Relaxed crystal structures

NdPtAl3 (I4mm), relaxed in r2SCAN:
{"group": "I4mm", "cell": {"a": 4.302, "c": 10.703}, "sites": [["Nd", "2a", 0, 0, 0], ["Pt", "2a", 0, 0, 0.3596], ["Al", "2a", 0, 0, 0.5868], ["Al", "4b", 0, 0.5, 0.2444]]}

ScNb2Al4 (I4/mmm), relaxed in PBEsol:
{"group": "I4/mmm", "cell": {"a": 6.734, "c": 5.415}, "sites": [["Sc", "2a", 0, 0, 0], ["Nb", "4d", 0, 0.5, 0.25], ["Al", "8h", 0.3024, 0.3024, 0]]}

Ho2NiAl8 (P4/mmm), relaxed in r2SCAN:
{"group": "P4/mmm", "cell": {"a": 4.202, "c": 10.989}, "sites": [["Ho", "2g", 0, 0, 0.3085], ["Ni", "1a", 0, 0, 0], ["Al", "2e", 0, 0.5, 0.5], ["Al", "2h", 0.5, 0.5, 0.3035], ["Al", "4i", 0, 0.5, 0.1191]]}
